Relaxed structures: Fm-3m Ag(100) on C2/c Y2SiO5(10-1)

10 cells of Ag(100) on 1 of Y2SiO5(10-1), with [01-3] along [010]; the film is strained by +3.9% and −3.3% in the plane and +0.0% along its normal. The learned potential PET-MAD placed the film on the substrate, for up to three pairs of terminations. DFT then relaxed up to 6 Å on each side of the interface, with the rest of the substrate held and the rest of the film rigid, and the same atoms of each slab alone.

The interface (Ag60O80Si16Y32), relaxed in r2SCAN+rVV10:
188
Lattice="6.704 0 0 0 12.4875 0 0 0 44.8" pbc="T T F"
O 0.395 9.418 6.543
O 2.984 3.178 6.568
O 1.784 0.654 6.705
O 1.585 6.897 6.708
Y 1.71 4.808 7.268
Y 1.655 11.051 7.262
Si 2.59 1.858 7.418
Si 0.768 8.102 7.407
O 6.327 4.35 7.498
O 3.739 10.589 7.499
Y 5.967 2.315 8.212
O 6.143 7.563 8.233
Y 4.083 8.552 8.214
O 3.911 1.316 8.255
O 1.522 2.506 8.533
O 1.824 8.751 8.533
O 6.327 0.091 8.9
O 3.731 6.327 8.9
Y 5.83 5.545 9.303
Y 4.233 11.784 9.308
O 1.383 5.298 9.48
O 1.971 11.54 9.477
O 5.968 3.351 10.094
Si 2.751 5.924 10.141
O 4.085 9.591 10.096
Si 0.605 12.168 10.137
Y 1.646 3.095 10.671
Y 1.706 9.342 10.67
O 3.372 4.613 10.875
O 6.68 10.858 10.867
O 0.918 0.916 11.107
O 2.44 7.162 11.107
O 5.743 5.852 11.625
O 4.314 12.095 11.627
O 3.344 2.121 11.912
O 0.009 8.365 11.912
Y 5.062 3.652 12.103
Y 4.994 9.896 12.103
O 0.649 3.321 12.583
O 2.703 9.565 12.583
Si 3.963 0.807 12.654
Si 6.093 7.051 12.654
Y 0.849 1.166 13.326
Y 2.503 7.409 13.326
O 5.29 1.431 13.398
O 4.766 7.675 13.398
O 2.914 0.32 13.8
O 0.438 6.564 13.8
O 2.914 5.276 14.001
O 0.438 11.52 14.001
O 5.29 4.165 14.403
O 4.766 10.408 14.403
Y 0.849 4.43 14.475
Y 2.503 10.674 14.475
Si 3.963 4.789 15.147
Si 6.093 11.032 15.147
O 0.649 2.274 15.218
O 2.703 8.518 15.218
Y 5.062 1.943 15.698
Y 4.994 8.187 15.698
O 3.344 3.474 15.889
O 0.009 9.718 15.889
O 4.334 6.005 16.14
O 5.722 12.249 16.14
O 0.982 4.715 16.727
O 2.37 10.959 16.727
O 3.361 1.002 16.978
O 6.695 7.246 16.978
Y 1.642 2.533 17.169
Y 1.71 8.777 17.169
O 6.055 2.202 17.649
O 4.001 8.446 17.649
Si 0.611 5.932 17.72
Si 2.741 12.175 17.72
Y 5.855 0.046 18.392
Y 4.201 6.29 18.392
O 1.414 0.312 18.464
O 1.938 6.556 18.464
O 6.266 5.444 18.867
O 3.79 11.688 18.867
O 3.79 4.157 19.067
O 6.266 10.4 19.067
O 1.414 3.046 19.469
Y 5.855 3.311 19.542
O 1.938 9.289 19.469
Y 4.201 9.555 19.542
Si 2.741 3.669 20.213
Si 0.611 9.913 20.213
O 6.055 1.155 20.284
O 4.001 7.399 20.284
Y 1.642 0.824 20.764
Y 1.71 7.068 20.764
O 3.377 2.345 20.932
O 6.675 8.587 20.92
O 2.386 4.883 21.214
O 0.966 11.127 21.215
O 5.797 3.564 21.776
O 4.263 9.814 21.785
O 0.072 6.104 22.072
O 3.267 12.346 22.105
Y 5.071 1.389 22.206
Y 4.987 7.635 22.203
O 0.716 1.146 22.758
Si 6.098 4.791 22.765
O 2.641 7.376 22.76
Si 3.965 11.033 22.786
O 4.718 5.452 23.358
O 5.347 11.707 23.367
Y 2.425 5.209 23.496
Y 0.95 11.468 23.5
O 0.335 4.362 24.036
O 0.489 9.347 24.029
O 2.866 3.104 24.13
O 3.032 10.596 24.061
O 5.281 1.926 24.404
O 4.793 8.131 24.422
Y 0.865 2.129 24.696
Y 2.461 8.333 24.709
Si 6.094 8.852 25.131
Si 4.017 2.633 25.189
O 2.946 6.289 25.342
O 0.424 0.09 25.354
Y 5.069 5.98 25.56
Y 5.013 12.2 25.576
O 0.147 7.578 25.826
O 3.361 1.351 25.957
O 4.594 3.889 26.016
O 5.533 10.104 25.967
Ag 2.829 5.328 28.029
Ag 0.295 0.305 28.085
Ag 1.593 2.788 28.142
Ag 5.699 3.968 28.125
Ag 0.205 6.572 28.141
Ag 4.281 1.462 28.231
Ag 4.2 7.796 28.199
Ag 1.623 9.032 28.187
Ag 2.912 11.474 28.217
Ag 5.614 10.273 28.253
Ag 3.585 3.429 30.12
Ag 0.905 4.663 30.118
Ag 4.924 5.876 30.095
Ag 2.245 0.913 30.185
Ag 6.283 2.135 30.155
Ag 2.241 7.125 30.177
Ag 6.282 8.388 30.199
Ag 3.596 9.638 30.228
Ag 0.901 10.909 30.185
Ag 4.954 12.133 30.193
Ag 0.244 0.288 32.224
Ag 4.258 1.543 32.2
Ag 1.57 2.792 32.196
Ag 5.601 4.027 32.179
Ag 2.925 5.263 32.196
Ag 0.24 6.504 32.206
Ag 4.272 7.741 32.206
Ag 1.587 9.011 32.214
Ag 5.605 10.264 32.224
Ag 2.917 11.526 32.218
Ag 2.252 0.901 34.241
Ag 6.274 2.149 34.241
Ag 3.592 3.398 34.241
Ag 0.911 4.647 34.241
Ag 4.933 5.896 34.241
Ag 2.252 7.144 34.241
Ag 6.274 8.393 34.241
Ag 3.592 9.642 34.241
Ag 0.911 10.891 34.241
Ag 4.933 12.139 34.241
Ag 0.235 0.273 36.287
Ag 4.258 1.522 36.287
Ag 1.576 2.77 36.287
Ag 5.598 4.019 36.287
Ag 2.917 5.268 36.287
Ag 0.235 6.517 36.287
Ag 4.258 7.765 36.287
Ag 1.576 9.014 36.287
Ag 5.598 10.263 36.287
Ag 2.917 11.512 36.287
Ag 2.246 0.899 38.291
Ag 6.269 2.148 38.291
Ag 3.587 3.397 38.291
Ag 0.905 4.645 38.291
Ag 4.928 5.894 38.291
Ag 2.246 7.143 38.291
Ag 6.269 8.392 38.291
Ag 3.587 9.64 38.291
Ag 0.905 10.889 38.291
Ag 4.928 12.138 38.291

The strained slab of Fm-3m Ag(100) alone (Ag60), relaxed in r2SCAN+rVV10:
60
Lattice="6.704 0 0 0 12.4875 0 0 0 24" pbc="T T F"
Ag 0.237 0.273 6.929
Ag 4.259 1.521 6.929
Ag 1.577 2.77 6.929
Ag 5.6 4.019 6.929
Ag 2.918 5.268 6.929
Ag 0.237 6.516 6.929
Ag 4.259 7.765 6.929
Ag 1.577 9.014 6.929
Ag 5.6 10.263 6.929
Ag 2.918 11.511 6.929
Ag 2.248 0.895 8.934
Ag 6.27 2.144 8.934
Ag 3.589 3.393 8.934
Ag 0.907 4.642 8.934
Ag 4.93 5.89 8.934
Ag 2.248 7.139 8.934
Ag 6.27 8.388 8.934
Ag 3.589 9.637 8.934
Ag 0.907 10.885 8.934
Ag 4.93 12.134 8.934
Ag 0.238 0.271 10.98
Ag 4.26 1.519 10.98
Ag 1.579 2.768 10.98
Ag 5.601 4.017 10.98
Ag 2.919 5.266 10.98
Ag 0.238 6.514 10.98
Ag 4.26 7.763 10.98
Ag 1.579 9.012 10.98
Ag 5.601 10.261 10.98
Ag 2.919 11.509 10.98
Ag 2.251 0.895 13.02
Ag 6.273 2.144 13.02
Ag 3.592 3.393 13.02
Ag 0.91 4.641 13.02
Ag 4.932 5.89 13.02
Ag 2.251 7.139 13.02
Ag 6.273 8.388 13.02
Ag 3.592 9.636 13.02
Ag 0.91 10.885 13.02
Ag 4.932 12.134 13.02
Ag 0.234 0.268 15.066
Ag 4.257 1.516 15.066
Ag 1.575 2.765 15.066
Ag 5.598 4.014 15.066
Ag 2.916 5.262 15.066
Ag 0.234 6.511 15.066
Ag 4.257 7.76 15.066
Ag 1.575 9.009 15.066
Ag 5.598 10.258 15.066
Ag 2.916 11.506 15.066
Ag 2.245 0.894 17.071
Ag 6.268 2.142 17.071
Ag 3.586 3.391 17.071
Ag 0.905 4.64 17.071
Ag 4.927 5.889 17.071
Ag 2.245 7.137 17.071
Ag 6.268 8.386 17.071
Ag 3.586 9.635 17.071
Ag 0.905 10.884 17.071
Ag 4.927 12.132 17.071

The interface (Ag60O80Si16Y32), relaxed in r2SCAN+rVV10:
188
Lattice="6.704 0 0 0 12.4875 0 0 0 46.08" pbc="T T F"
O 3.948 6.205 7.014
O 6.107 12.444 7.016
O 1.373 5.324 7.453
O 1.976 11.562 7.45
Y 5.903 5.537 7.601
Y 4.15 11.778 7.597
Si 2.784 5.902 8.082
Si 0.568 12.144 8.083
O 6 3.556 8.207
O 4.055 9.799 8.208
Y 1.461 3.179 8.714
Y 1.892 9.421 8.714
O 0.897 0.965 9.022
O 3.217 4.616 9.022
O 2.464 7.208 9.024
O 0.14 10.86 9.029
O 5.678 5.846 9.74
O 4.377 12.091 9.736
O 3.307 2.072 9.855
O 0.044 8.314 9.856
Y 4.96 3.655 10.134
Y 5.098 9.901 10.134
O 0.611 3.321 10.645
O 2.741 9.565 10.645
Si 3.933 0.823 10.687
Si 6.122 7.066 10.69
Y 0.798 1.146 11.312
Y 2.554 7.391 11.313
O 5.234 1.468 11.446
O 4.821 7.712 11.448
O 2.868 0.327 11.806
O 0.482 6.572 11.812
O 2.921 5.271 12.048
O 0.429 11.515 12.047
O 5.29 4.165 12.45
Y 0.849 4.43 12.523
O 4.766 10.408 12.45
Y 2.503 10.674 12.523
Si 3.963 4.789 13.194
Si 6.093 11.032 13.194
O 0.649 2.274 13.265
O 2.703 8.518 13.265
Y 5.062 1.943 13.746
Y 4.994 8.187 13.746
O 3.344 3.474 13.937
O 0.009 9.718 13.937
O 4.334 6.005 14.188
O 5.722 12.249 14.188
O 0.982 4.715 14.775
O 2.37 10.959 14.775
O 3.361 1.002 15.025
O 6.695 7.246 15.025
Y 1.642 2.533 15.216
Y 1.71 8.777 15.216
O 6.055 2.202 15.697
O 4.001 8.446 15.697
Si 0.611 5.932 15.768
Si 2.741 12.175 15.768
Y 5.855 0.046 16.439
Y 4.201 6.29 16.439
O 1.414 0.312 16.512
O 1.938 6.556 16.512
O 6.266 5.444 16.914
O 3.79 11.688 16.914
O 3.79 4.157 17.114
O 6.266 10.4 17.114
O 1.414 3.046 17.517
O 1.938 9.289 17.517
Y 5.855 3.311 17.589
Y 4.201 9.555 17.589
O 6.055 1.155 18.332
Si 2.741 3.669 18.261
O 4.001 7.399 18.332
Si 0.611 9.913 18.261
Y 1.642 0.824 18.812
Y 1.71 7.068 18.812
O 3.361 2.355 19.003
O 6.695 8.599 19.003
O 2.37 4.886 19.254
O 0.982 11.13 19.254
O 5.722 3.596 19.841
O 4.334 9.84 19.841
O 0.009 6.127 20.092
O 3.344 12.37 20.092
Y 5.062 1.414 20.283
Y 4.994 7.658 20.283
O 0.649 1.083 20.763
Si 6.093 4.812 20.834
O 2.703 7.327 20.763
Si 3.963 11.056 20.834
Y 2.521 5.162 21.503
Y 0.831 11.407 21.5
O 4.775 5.435 21.589
O 5.274 11.678 21.606
O 2.877 10.542 21.926
O 0.456 4.323 21.958
O 0.445 9.208 22.115
O 2.9 2.999 22.227
O 5.264 1.895 22.598
O 4.785 8.138 22.596
Y 0.824 2.211 22.659
Y 2.515 8.449 22.651
Si 6.11 8.803 23.291
O 0.708 0.062 23.396
Si 3.979 2.571 23.363
O 2.683 6.293 23.387
Y 5.025 6.021 23.902
Y 5.101 12.264 23.955
O 4.395 3.848 24.247
O 6.697 7.606 24.227
O 5.776 10.088 24.193
O 3.44 1.377 24.325
O 3.299 11.259 24.837
O 0.894 2.43 24.916
O 2.425 8.695 24.926
O 0.063 5.038 25.008
Y 1.608 0.255 25.348
Y 1.823 6.495 25.344
Si 0.546 3.717 25.844
O 3.979 6.101 25.829
Si 2.942 9.979 25.78
O 6.178 12.199 25.886
Y 6.219 10.149 26.339
Y 4.116 4.102 26.412
O 1.933 4.31 26.506
O 1.661 10.626 26.587
O 4.165 9.566 26.745
O 6.132 3.322 26.948
Ag 3.115 1.022 28.913
Ag 0.461 2.207 28.864
Ag 1.837 4.721 28.938
Ag 3.171 7.185 28.884
Ag 0.52 8.369 28.938
Ag 1.775 10.987 28.922
Ag 5.759 12.262 28.871
Ag 5.824 5.948 28.967
Ag 4.497 9.691 29.003
Ag 4.502 3.426 29.243
Ag 1.125 0.346 30.904
Ag 2.479 9.077 30.938
Ag 6.499 10.344 30.893
Ag 3.794 11.584 30.927
Ag 5.21 1.517 31.026
Ag 2.431 2.836 30.986
Ag 6.56 4.076 31
Ag 3.803 5.387 30.992
Ag 1.161 6.564 30.964
Ag 5.171 7.84 30.966
Ag 3.16 0.952 32.995
Ag 0.487 2.189 33.02
Ag 4.499 3.456 32.988
Ag 1.825 4.714 33.026
Ag 5.836 5.967 33.003
Ag 3.15 7.226 33.012
Ag 0.474 8.465 32.979
Ag 4.495 9.712 32.991
Ag 1.805 10.958 32.974
Ag 5.849 12.168 33.015
Ag 1.147 0.337 35.034
Ag 5.17 1.585 35.034
Ag 2.488 2.834 35.034
Ag 6.511 4.083 35.034
Ag 3.829 5.332 35.034
Ag 1.147 6.58 35.034
Ag 5.17 7.829 35.034
Ag 2.488 9.078 35.034
Ag 6.511 10.326 35.034
Ag 3.829 11.575 35.034
Ag 3.153 0.957 37.08
Ag 0.472 2.206 37.08
Ag 4.494 3.455 37.08
Ag 1.813 4.704 37.08
Ag 5.835 5.952 37.08
Ag 3.153 7.201 37.08
Ag 0.472 8.45 37.08
Ag 4.494 9.699 37.08
Ag 1.813 10.947 37.08
Ag 5.835 12.196 37.08
Ag 1.142 0.335 39.085
Ag 5.164 1.584 39.085
Ag 2.483 2.832 39.085
Ag 6.505 4.081 39.085
Ag 3.824 5.33 39.085
Ag 1.142 6.579 39.085
Ag 5.164 7.827 39.085
Ag 2.483 9.076 39.085
Ag 6.505 10.325 39.085
Ag 3.824 11.574 39.085
